Relaxed structures from a DFT study of a vacancy of N at the 180° domain wall on (10-10) in wurtzite AlN

They can include metastable forms and reference structures, such as a clean host or a free molecule. Learned potentials proposed many of the starting structures, and made any amorphous part.

The defect with the wall at one place (Al108N107, charge +1), relaxed in r2SCAN+rVV10:
215
Lattice="9.9454 0 0 0 9.3111 0 -0.0006 1.5534 24.2525" pbc="T T T"
N 2.723 2.243 0.942
Al 4.643 2.243 0.946
N 7.696 2.243 0.942
Al 9.616 2.243 0.946
N 2.723 5.347 0.942
Al 4.643 5.346 0.946
N 7.696 5.347 0.942
Al 9.616 5.346 0.946
N 2.723 8.45 0.942
Al 4.643 8.45 0.946
N 7.696 8.45 0.942
Al 9.616 8.45 0.947
N 0.255 0.691 1.816
Al 2.142 0.691 1.803
N 5.227 0.691 1.815
Al 7.115 0.691 1.804
N 0.255 3.795 1.817
Al 2.142 3.795 1.804
N 5.227 3.795 1.815
Al 7.115 3.795 1.804
N 0.255 6.898 1.817
Al 2.142 6.898 1.804
N 5.227 6.898 1.815
Al 7.115 6.898 1.804
N 2.735 0.691 3.606
Al 4.631 0.691 3.606
N 7.708 0.691 3.606
Al 9.603 0.691 3.607
N 2.735 3.795 3.606
Al 4.631 3.795 3.606
N 7.708 3.795 3.606
Al 9.603 3.795 3.607
N 2.735 6.898 3.606
Al 4.631 6.898 3.606
N 7.708 6.898 3.606
Al 9.603 6.898 3.608
N 0.25 2.243 4.503
Al 2.149 2.243 4.493
N 5.223 2.243 4.502
Al 7.122 2.243 4.494
N 0.25 5.347 4.506
Al 2.149 5.347 4.495
N 5.223 5.347 4.502
Al 7.122 5.347 4.495
N 0.25 8.45 4.503
Al 2.149 8.45 4.493
N 5.223 8.45 4.502
Al 7.122 8.45 4.494
N 2.737 2.244 6.295
Al 4.635 2.244 6.287
N 7.71 2.244 6.296
Al 9.607 2.243 6.288
N 2.736 5.347 6.296
Al 4.635 5.347 6.287
N 7.711 5.347 6.298
Al 9.608 5.347 6.292
N 2.737 8.45 6.295
Al 4.635 8.45 6.287
N 7.71 8.45 6.296
Al 9.607 8.451 6.288
N 0.252 0.691 7.194
Al 2.15 0.692 7.178
N 5.223 0.691 7.19
Al 7.12 0.692 7.177
N 0.251 3.793 7.198
Al 2.149 3.795 7.18
N 5.224 3.795 7.191
Al 7.121 3.795 7.182
N 0.251 6.901 7.198
Al 2.149 6.899 7.18
N 5.224 6.899 7.191
Al 7.121 6.899 7.182
N 2.738 0.692 8.983
Al 4.638 0.692 8.972
N 7.71 0.692 8.982
Al 9.603 0.692 8.971
N 2.735 3.794 8.985
Al 4.636 3.798 8.973
N 7.711 3.794 8.988
Al 9.607 3.798 8.979
N 2.735 6.901 8.985
Al 4.636 6.897 8.973
N 7.711 6.901 8.988
Al 9.607 6.896 8.979
N 0.251 2.232 9.893
Al 2.147 2.242 9.857
N 5.225 2.244 9.878
Al 7.118 2.241 9.861
N 0.251 5.347 9.884
Al 2.147 5.347 9.866
N 5.221 5.347 9.878
Al 7.115 5.347 9.868
N 0.251 8.463 9.893
Al 2.147 8.453 9.857
N 5.225 8.451 9.878
Al 7.118 8.453 9.861
N 7.722 2.23 11.676
N 2.736 2.251 11.664
Al 4.642 2.26 11.662
Al 9.599 2.257 11.667
N 2.741 5.347 11.668
Al 4.632 5.347 11.67
N 7.717 5.347 11.669
Al 9.6 5.347 11.67
N 2.736 8.444 11.664
Al 4.642 8.435 11.662
Al 9.599 8.438 11.667
N 7.722 8.464 11.676
N 0.24 3.785 12.543
Al 2.161 3.804 12.54
N 5.213 3.796 12.538
Al 7.132 3.799 12.541
N 0.24 6.91 12.543
Al 2.161 6.891 12.54
N 5.213 6.899 12.538
Al 7.132 6.895 12.541
Al 2.344 10.003 12.55
N 5.169 10.003 12.545
Al 7.103 10.003 12.538
Al 0.334 3.8 14.426
N 2.251 3.797 14.411
Al 5.305 3.796 14.422
N 7.225 3.795 14.412
Al 0.334 6.895 14.426
N 2.251 6.898 14.411
Al 5.305 6.899 14.422
N 7.225 6.9 14.412
Al 0.332 10.003 14.426
N 2.225 10.003 14.384
Al 5.307 10.003 14.432
N 7.222 10.003 14.406
N 4.713 2.241 15.282
Al 7.798 2.245 15.28
N 9.692 2.238 15.267
Al 2.83 2.257 15.286
Al 2.837 5.348 15.285
N 4.722 5.348 15.283
Al 7.802 5.348 15.284
N 9.692 5.348 15.283
Al 2.83 8.438 15.286
Al 7.798 8.45 15.28
N 4.713 8.454 15.282
N 9.692 8.457 15.267
Al 0.343 2.242 17.088
N 2.236 2.24 17.066
Al 5.317 2.244 17.088
N 7.213 2.243 17.068
Al 0.345 5.348 17.087
N 2.24 5.348 17.071
Al 5.318 5.348 17.087
N 7.213 5.348 17.073
Al 0.343 8.454 17.088
N 2.236 8.455 17.066
Al 5.317 8.451 17.088
N 7.213 8.452 17.068
Al 2.827 3.796 17.974
N 4.725 3.795 17.966
Al 7.798 3.796 17.973
N 9.698 3.794 17.962
Al 2.827 6.899 17.974
N 4.725 6.901 17.966
Al 7.798 6.899 17.973
N 9.698 6.902 17.962
Al 2.828 10.003 17.975
N 4.725 10.003 17.967
Al 7.797 10.003 17.974
N 9.696 10.003 17.964
Al 0.34 3.795 19.768
N 2.239 3.795 19.758
Al 5.313 3.796 19.77
N 7.212 3.795 19.759
Al 0.34 6.901 19.768
N 2.239 6.901 19.758
Al 5.313 6.9 19.77
N 7.212 6.9 19.759
Al 0.34 10.003 19.77
N 2.239 10.003 19.758
Al 5.313 10.003 19.771
N 7.212 10.003 19.759
Al 2.831 2.244 20.656
N 4.726 2.244 20.656
Al 7.803 2.244 20.656
N 9.699 2.244 20.655
Al 2.83 5.348 20.655
N 4.726 5.348 20.655
Al 7.803 5.348 20.655
N 9.699 5.348 20.653
Al 2.831 8.452 20.656
N 4.726 8.452 20.656
Al 7.803 8.452 20.656
N 9.699 8.452 20.655
N 2.234 2.244 22.445
N 7.207 2.244 22.446
N 2.234 5.348 22.444
N 7.207 5.348 22.445
N 2.234 8.452 22.445
N 7.207 8.452 22.446
Al 0.346 2.244 22.459
Al 5.319 2.244 22.46
Al 0.346 5.348 22.458
Al 5.319 5.348 22.459
Al 0.346 8.452 22.459
Al 5.319 8.452 22.46
Al 2.818 3.796 23.316
N 4.738 3.796 23.319
Al 7.79 3.796 23.317
N 9.71 3.796 23.319
Al 2.818 6.9 23.316
N 4.738 6.9 23.319
Al 7.79 6.9 23.317
N 9.71 6.9 23.319
Al 2.818 10.004 23.317
N 4.738 10.004 23.32
Al 7.79 10.004 23.317
N 9.71 10.004 23.32

The defect with the wall at one place (Al108N107, charge +1), relaxed in r2SCAN+rVV10:
215
Lattice="9.9454 0 0 0 9.3111 0 -0.0006 1.5534 24.2525" pbc="T T T"
N 2.724 2.243 0.941
Al 4.644 2.243 0.947
N 7.697 2.243 0.941
Al 9.617 2.243 0.946
N 2.724 5.346 0.941
Al 4.644 5.346 0.946
N 7.697 5.346 0.941
Al 9.617 5.346 0.946
N 2.724 8.45 0.941
Al 4.644 8.45 0.947
N 7.697 8.45 0.941
Al 9.617 8.45 0.946
N 0.255 0.691 1.815
Al 2.143 0.691 1.803
N 5.228 0.691 1.816
Al 7.116 0.691 1.803
N 0.255 3.795 1.816
Al 2.143 3.795 1.803
N 5.228 3.795 1.816
Al 7.116 3.795 1.803
N 0.255 6.898 1.816
Al 2.143 6.898 1.803
N 5.228 6.898 1.816
Al 7.116 6.898 1.803
N 2.734 0.691 3.605
Al 4.63 0.691 3.606
N 7.707 0.691 3.606
Al 9.602 0.691 3.606
N 2.734 3.795 3.605
Al 4.63 3.795 3.606
N 7.707 3.795 3.606
Al 9.602 3.795 3.606
N 2.734 6.898 3.605
Al 4.63 6.898 3.606
N 7.707 6.898 3.606
Al 9.602 6.898 3.606
N 0.248 2.243 4.502
Al 2.147 2.243 4.493
N 5.221 2.243 4.502
Al 7.12 2.243 4.493
N 0.248 5.346 4.503
Al 2.147 5.346 4.494
N 5.221 5.346 4.502
Al 7.12 5.346 4.494
N 0.248 8.45 4.502
Al 2.147 8.45 4.493
N 5.221 8.45 4.502
Al 7.12 8.45 4.493
N 2.733 2.243 6.294
Al 4.631 2.243 6.287
N 7.707 2.243 6.295
Al 9.603 2.243 6.286
N 2.734 5.346 6.295
Al 4.632 5.346 6.288
N 7.707 5.346 6.297
Al 9.604 5.346 6.288
N 2.733 8.45 6.294
Al 4.631 8.45 6.287
N 7.707 8.45 6.295
Al 9.603 8.45 6.286
N 0.247 0.691 7.192
Al 2.146 0.691 7.177
N 5.219 0.691 7.191
Al 7.116 0.691 7.177
N 0.247 3.793 7.194
Al 2.146 3.795 7.18
N 5.219 3.794 7.192
Al 7.117 3.795 7.181
N 0.247 6.9 7.194
Al 2.146 6.898 7.18
N 5.219 6.899 7.192
Al 7.117 6.899 7.181
N 2.732 0.691 8.981
Al 4.631 0.691 8.972
N 7.703 0.691 8.982
Al 9.596 0.691 8.967
N 2.73 3.794 8.984
Al 4.63 3.797 8.973
N 7.706 3.793 8.986
Al 9.6 3.8 8.972
N 2.73 6.899 8.984
Al 4.63 6.897 8.974
N 7.706 6.9 8.986
Al 9.6 6.894 8.972
N 0.247 2.235 9.884
Al 2.146 2.242 9.86
N 5.216 2.243 9.882
Al 7.112 2.241 9.864
N 0.245 5.347 9.882
Al 2.144 5.347 9.87
N 5.216 5.347 9.878
Al 7.112 5.347 9.871
N 0.247 8.459 9.884
Al 2.146 8.451 9.86
N 5.216 8.451 9.882
Al 7.112 8.452 9.864
Al 9.594 2.279 11.646
Al 9.594 8.415 11.646
N 2.715 2.242 11.669
Al 4.633 2.247 11.665
N 7.714 2.234 11.675
N 2.728 5.347 11.669
Al 4.63 5.347 11.665
N 7.705 5.347 11.671
Al 9.599 5.347 11.663
Al 4.633 8.447 11.665
N 2.715 8.452 11.669
N 7.714 8.459 11.675
N 0.246 3.787 12.569
Al 2.144 3.802 12.565
N 5.215 3.793 12.562
Al 7.109 3.8 12.564
N 0.246 6.906 12.569
Al 2.144 6.892 12.565
N 5.215 6.901 12.562
Al 7.109 6.894 12.564
Al 2.21 10.002 12.557
N 5.207 10.002 12.564
Al 7.102 10.002 12.559
N 2.74 3.796 14.35
N 2.74 6.898 14.35
N 2.724 10.003 14.347
N 7.717 10.002 14.344
Al 4.628 3.798 14.367
N 7.71 3.795 14.351
Al 9.594 3.801 14.37
Al 4.628 6.896 14.367
N 7.71 6.899 14.351
Al 9.594 6.892 14.37
Al 4.629 10.002 14.369
Al 9.577 10.002 14.439
N 0.243 2.244 15.214
N 5.204 2.241 15.224
Al 2.165 2.252 15.229
Al 7.12 2.252 15.227
N 0.239 5.347 15.223
Al 2.161 5.347 15.228
N 5.209 5.347 15.225
Al 7.126 5.347 15.229
N 0.243 8.45 15.214
Al 2.165 8.442 15.229
Al 7.12 8.442 15.227
N 5.204 8.453 15.224
Al 0.341 2.245 17.119
N 2.256 2.244 17.094
Al 5.308 2.243 17.114
N 7.229 2.243 17.093
Al 0.337 5.347 17.112
N 2.256 5.347 17.097
Al 5.308 5.347 17.113
N 7.229 5.347 17.097
Al 0.341 8.45 17.119
N 2.256 8.451 17.094
Al 5.308 8.451 17.114
N 7.229 8.452 17.093
Al 2.839 3.797 17.969
N 4.725 3.795 17.971
Al 7.809 3.796 17.967
N 9.698 3.795 17.968
Al 2.839 6.898 17.969
N 4.725 6.9 17.971
Al 7.809 6.899 17.967
N 9.698 6.9 17.968
Al 2.838 10.003 17.97
N 4.724 10.003 17.971
Al 7.808 10.003 17.968
N 9.697 10.003 17.966
Al 0.349 3.796 19.775
N 2.245 3.795 19.759
Al 5.322 3.796 19.775
N 7.218 3.795 19.758
Al 0.349 6.899 19.775
N 2.245 6.9 19.759
Al 5.322 6.899 19.775
N 7.218 6.9 19.758
Al 0.348 10.003 19.775
N 2.244 10.003 19.758
Al 5.322 10.003 19.776
N 7.218 10.003 19.758
Al 2.835 2.244 20.655
N 4.731 2.244 20.657
Al 7.807 2.244 20.655
N 9.704 2.244 20.655
Al 2.835 5.348 20.655
N 4.731 5.348 20.656
Al 7.807 5.348 20.654
N 9.704 5.348 20.655
Al 2.835 8.451 20.655
N 4.731 8.451 20.657
Al 7.807 8.451 20.655
N 9.704 8.451 20.655
N 2.237 2.244 22.445
N 7.21 2.244 22.445
N 2.237 5.348 22.445
N 7.21 5.348 22.445
N 2.237 8.451 22.445
N 7.21 8.451 22.445
Al 0.35 2.244 22.46
Al 5.323 2.244 22.461
Al 0.35 5.348 22.46
Al 5.323 5.348 22.461
Al 0.35 8.451 22.46
Al 5.323 8.451 22.461
Al 2.821 3.796 23.316
N 4.741 3.796 23.32
Al 7.793 3.796 23.316
N 9.713 3.796 23.319
Al 2.821 6.899 23.316
N 4.741 6.899 23.32
Al 7.793 6.899 23.316
N 9.713 6.899 23.319
Al 2.821 10.003 23.316
N 4.741 10.003 23.32
Al 7.793 10.003 23.316
N 9.713 10.003 23.319
